Relaxed structures: Hf2NbAl

A uniaxial stress strained Hf2NbAl along [001]. Positive strain is tensile. Indices refer to the conventional cell of the ordered crystal (Cmcm). The atoms and the rest of the lattice relaxed, so that the only stress is the imposed one.

Hf2NbAl (Cmcm), relaxed in PBEsol:
{"group": "Cmcm", "cell": {"a": 6.289, "b": 9.859, "c": 4.85}, "sites": [["Al", "4c", 0, 0.1614, 0.25], ["Hf", "8g", 0.2407, 0.1012, 0.75], ["Nb", "4c", 0, 0.3593, 0.75]]}

Hf2NbAl (Cmcm), relaxed in HSE06:
{"group": "Cmcm", "cell": {"a": 6.381, "b": 9.946, "c": 4.899}, "sites": [["Al", "4c", 0, 0.1625, 0.25], ["Hf", "8g", 0.241, 0.1004, 0.75], ["Nb", "4c", 0, 0.3596, 0.75]]}

Hf2NbAl (Cmcm), -1% uniaxial strain along [001], relaxed in r2SCAN:
{"group": "Cmcm", "cell": {"a": 6.384, "b": 9.948, "c": 4.84}, "sites": [["Al", "4c", 0, 0.1622, 0.25], ["Hf", "8g", 0.24, 0.1012, 0.75], ["Nb", "4c", 0, 0.3589, 0.75]]}

Hf2NbAl (Cmcm), -1% uniaxial strain along [001], relaxed in PBEsol:
{"group": "Cmcm", "cell": {"a": 6.32, "b": 9.872, "c": 4.801}, "sites": [["Al", "4c", 0, 0.1616, 0.25], ["Hf", "8g", 0.2406, 0.1016, 0.75], ["Nb", "4c", 0, 0.3593, 0.75]]}

Hf2NbAl (Cmcm), -1% uniaxial strain along [001], relaxed in HSE06:
{"group": "Cmcm", "cell": {"a": 6.404, "b": 9.966, "c": 4.85}, "sites": [["Al", "4c", 0, 0.1631, 0.25], ["Hf", "8g", 0.2408, 0.1004, 0.75], ["Nb", "4c", 0, 0.359, 0.75]]}

Hf2NbAl (Cmcm), -2% uniaxial strain along [001], relaxed in r2SCAN:
{"group": "Cmcm", "cell": {"a": 6.417, "b": 9.962, "c": 4.791}, "sites": [["Al", "4c", 0, 0.1624, 0.25], ["Hf", "8g", 0.2399, 0.1016, 0.75], ["Nb", "4c", 0, 0.3588, 0.75]]}

Hf2NbAl (Cmcm), -2% uniaxial strain along [001], relaxed in PBEsol:
{"group": "Cmcm", "cell": {"a": 6.353, "b": 9.885, "c": 4.753}, "sites": [["Al", "4c", 0, 0.1619, 0.25], ["Hf", "8g", 0.2405, 0.1019, 0.75], ["Nb", "4c", 0, 0.3591, 0.75]]}

Hf2NbAl (Cmcm), -2% uniaxial strain along [001], relaxed in HSE06:
{"group": "Cmcm", "cell": {"a": 6.43, "b": 9.989, "c": 4.801}, "sites": [["Al", "4c", 0, 0.1637, 0.25], ["Hf", "8g", 0.2408, 0.1005, 0.75], ["Nb", "4c", 0, 0.3585, 0.75]]}

Hf2NbAl (Cmcm), -3% uniaxial strain along [001], relaxed in r2SCAN:
{"group": "Cmcm", "cell": {"a": 6.453, "b": 9.976, "c": 4.742}, "sites": [["Al", "4c", 0, 0.1627, 0.25], ["Hf", "8g", 0.2398, 0.1019, 0.75], ["Nb", "4c", 0, 0.3587, 0.75]]}

Hf2NbAl (Cmcm), -3% uniaxial strain along [001], relaxed in PBEsol:
{"group": "Cmcm", "cell": {"a": 6.39, "b": 9.898, "c": 4.704}, "sites": [["Al", "4c", 0, 0.1622, 0.25], ["Hf", "8g", 0.2405, 0.1022, 0.75], ["Nb", "4c", 0, 0.3589, 0.75]]}

Hf2NbAl (Cmcm), -3% uniaxial strain along [001], relaxed in HSE06:
{"group": "Cmcm", "cell": {"a": 6.462, "b": 10.012, "c": 4.752}, "sites": [["Al", "4c", 0, 0.1639, 0.25], ["Hf", "8g", 0.2409, 0.1008, 0.75], ["Nb", "4c", 0, 0.3581, 0.75]]}

Hf2NbAl (Cmcm), -3% uniaxial strain along [001], other dimensions held, relaxed in r2SCAN:
{"group": "Cmcm", "cell": {"a": 6.356, "b": 9.934, "c": 4.742}, "sites": [["Al", "4c", 0, 0.1625, 0.25], ["Hf", "8g", 0.2397, 0.1016, 0.75], ["Nb", "4c", 0, 0.3582, 0.75]]}

Hf2NbAl (Cmcm), -3% uniaxial strain along [001], other dimensions held, relaxed in PBEsol:
{"group": "Cmcm", "cell": {"a": 6.289, "b": 9.86, "c": 4.704}, "sites": [["Al", "4c", 0, 0.1621, 0.25], ["Hf", "8g", 0.2402, 0.1019, 0.75], ["Nb", "4c", 0, 0.3585, 0.75]]}

Hf2NbAl (Cmcm), -3% uniaxial strain along [001], other dimensions held, relaxed in HSE06:
{"group": "Cmcm", "cell": {"a": 6.381, "b": 9.946, "c": 4.752}, "sites": [["Al", "4c", 0, 0.1636, 0.25], ["Hf", "8g", 0.2406, 0.1007, 0.75], ["Nb", "4c", 0, 0.358, 0.75]]}
